Relaxed structures: Ge/Ge0.9375Sn0.0625 on Ge(110)

Each layer is strained to the substrate's lattice, and an alloy is one quasirandom cell.

A superlattice of the two layers (Ge124Sn4), relaxed in r2SCAN:
128
Lattice="7.9903 0 0 0 11.3 0 0 0 32.2124" pbc="T T T"
Ge 0 0.012 0.967
Ge 3.991 0.05 1.002
Ge 2.011 4.207 1.04
Ge 5.972 4.21 0.998
Ge 3.981 5.645 0.998
Ge 2.015 9.919 0.989
Ge 5.971 9.921 1.039
Ge 0.004 5.564 1.118
Ge 3.996 1.4 3.034
Ge 7.984 1.4 2.991
Ge 2.003 2.796 3.027
Ge 5.981 2.811 3.006
Ge 3.995 7.066 2.994
Ge 7.985 7.064 3.035
Ge 1.996 8.478 2.982
Ge 5.989 8.484 3.019
Ge 1.992 4.235 5.006
Ge 5.993 4.237 4.999
Ge 3.992 5.648 4.995
Ge 7.989 5.654 5.029
Ge 1.992 9.873 4.998
Ge 5.994 9.872 5.025
Ge 3.994 11.275 5.016
Ge 7.986 11.29 4.997
Ge 3.992 1.402 7.004
Ge 7.989 1.405 6.998
Ge 1.997 2.818 7.002
Ge 5.99 2.818 6.998
Ge 3.992 7.051 7.003
Ge 7.989 7.052 7.026
Ge 1.994 8.465 7.004
Ge 5.992 8.46 7.016
Ge 1.997 4.223 9.004
Ge 5.991 4.224 9.004
Ge 0 5.634 9.012
Ge 3.993 5.638 9.003
Ge 1.997 9.879 9.003
Ge 5.991 9.878 9.005
Ge 3.994 11.292 9.006
Ge 7.989 11.292 9.001
Ge 0 1.403 11.004
Ge 3.994 1.403 11.005
Ge 1.998 2.814 11.002
Ge 5.991 2.814 11.006
Ge 0.001 7.048 11.003
Ge 3.994 7.049 11.004
Ge 1.997 8.465 11.005
Ge 5.993 8.46 10.995
Ge 1.999 4.221 13.003
Ge 5.993 4.224 13.009
Ge 0.001 5.636 12.997
Ge 3.995 5.639 13.008
Ge 1.998 9.879 13.005
Ge 5.993 9.879 12.982
Ge 3.997 11.289 13.001
Ge 7.989 11.29 13.005
Ge 4.001 1.392 15.007
Ge 7.988 1.394 15.014
Ge 2 2.798 14.995
Ge 5.993 2.814 15.015
Ge 4 7.06 15.004
Ge 7.989 7.06 14.979
Ge 1.998 8.469 15.007
Ge 5.996 8.476 14.975
Ge 1.997 4.234 16.969
Ge 5.997 4.237 17.011
Ge 0.011 5.643 16.961
Ge 3.987 5.637 16.997
Ge 1.996 9.873 17.017
Ge 5.999 9.87 16.977
Ge 0.003 11.294 17.029
Ge 3.996 11.279 17.009
Ge 5.996 8.391 18.914
Ge 0.021 1.441 19.017
Ge 3.977 1.44 18.973
Ge 5.985 2.821 19.013
Ge 2.007 2.859 18.98
Ge 0.024 7.027 18.963
Ge 3.978 7.03 19.009
Ge 2.002 8.481 19.036
Ge -0.001 5.577 20.924
Ge 3.917 0.131 21.018
Ge 2.017 4.215 21.023
Ge 5.975 4.21 21.029
Ge 2.024 9.929 21.032
Sn 5.979 9.909 21.008
Ge 0.089 0.09 21.052
Ge 3.997 5.662 21.05
Ge 0.018 1.438 23.09
Ge 3.983 1.443 23.084
Ge 5.997 2.84 23.074
Ge 1.999 2.86 23.085
Sn 0.015 7.043 23.055
Ge 3.975 7.051 23.089
Ge 2.083 8.573 23.068
Ge 5.901 8.496 23.155
Ge 0.005 0.014 25.1
Ge 3.995 0.036 25.111
Ge 2.012 4.218 25.112
Ge 5.978 4.222 25.112
Ge 3.977 5.645 25.099
Ge 2.015 9.914 25.11
Ge 5.979 9.911 25.118
Ge 0.015 5.573 25.169
Ge 5.995 8.414 27.046
Ge 0.016 1.438 27.11
Ge 3.982 1.438 27.109
Ge 2.014 2.841 27.111
Ge 5.978 2.819 27.12
Ge 0.019 7.041 27.102
Ge 3.982 7.046 27.106
Ge 2.003 8.493 27.119
Ge 0.087 0.089 29.149
Ge 3.917 0.115 29.139
Ge 2.013 4.227 29.134
Ge 5.977 4.222 29.127
Ge 7.988 5.596 29.066
Ge 3.996 5.67 29.145
Ge 2.019 9.924 29.13
Sn 5.982 9.9 29.163
Ge 0.019 1.447 31.181
Ge 3.975 1.453 31.189
Ge 5.994 2.843 31.166
Ge 1.995 2.88 31.199
Sn 0.019 7.033 31.214
Ge 3.969 7.042 31.194
Ge 2.082 8.569 31.168
Ge 5.899 8.479 31.308
